Relaxed structures: P6222 TaGe2(0001) on Fm-3m Au(111)

1 cell of TaGe2(0001) on 3 of Au(111), with [2-1-10] along [1-21]; the film is strained by +1.8% and +1.8% in the plane and −0.6% along its normal. The learned potential PET-MAD placed the film on the substrate, for up to three pairs of terminations. DFT then relaxed up to 6 Å on each side of the interface, with the rest of the substrate held and the rest of the film rigid, and the same atoms of each slab alone.

The interface (15 Au, 12 Ge and 6 Ta atoms), relaxed in r2SCAN+rVV10:
33
Lattice="0 5.0357 0 -4.361 -2.5178 0 0 0 38.4" pbc="T T F"
Au -4.359 -0.842 7.681
Au -2.906 1.676 7.681
Au -1.452 4.194 7.681
Au -2.907 -0.004 10.109
Au -1.454 2.514 10.109
Au 0 5.032 10.109
Au -2.907 -1.679 12.48
Au -1.454 0.839 12.48
Au 0 3.357 12.48
Au -4.359 -0.847 14.847
Au -1.43 4.164 14.82
Au -2.881 1.658 14.861
Au -2.902 -0.061 17.187
Au -0.016 0.005 17.171
Au -1.475 2.518 17.32
Ge -0.191 3.49 19.442
Ge -1.785 0.864 19.453
Ta -3.236 -1.627 19.645
Ge -3.964 -0.329 21.771
Ta -0.999 -0.326 21.783
Ge -2.398 2.176 21.762
Ta -3.18 0.928 24
Ge -0.273 0.954 24.006
Ge -1.728 3.418 24.005
Ta -3.181 -1.587 26.241
Ge -1.718 0.95 26.242
Ge -0.281 3.43 26.245
Ge -3.938 -0.359 28.428
Ge -2.419 2.218 28.426
Ta -0.999 -0.33 28.484
Ta -3.177 0.931 30.49
Ge -0.179 0.975 30.735
Ge -1.818 3.41 30.737

The strained slab of P6222 TaGe2(0001) alone (12 Ge and 6 Ta atoms), relaxed in r2SCAN+rVV10:
18
Lattice="0 5.0357 0 -4.361 -2.5178 0 0 0 25.6" pbc="T T F"
Ge -1.687 0.737 6.994
Ge -0.302 3.615 6.988
Ta -3.166 -1.607 7.367
Ge -3.975 -0.304 9.393
Ge -2.382 2.115 9.396
Ta -1 -0.357 9.502
Ta -3.175 0.902 11.679
Ge -0.255 0.94 11.667
Ge -1.736 3.384 11.67
Ta -3.177 -1.613 13.911
Ge -1.713 0.923 13.913
Ge -0.276 3.403 13.916
Ge -3.933 -0.385 16.099
Ge -2.414 2.192 16.097
Ta -0.994 -0.356 16.154
Ta -3.172 0.905 18.16
Ge -0.174 0.949 18.406
Ge -1.813 3.383 18.408
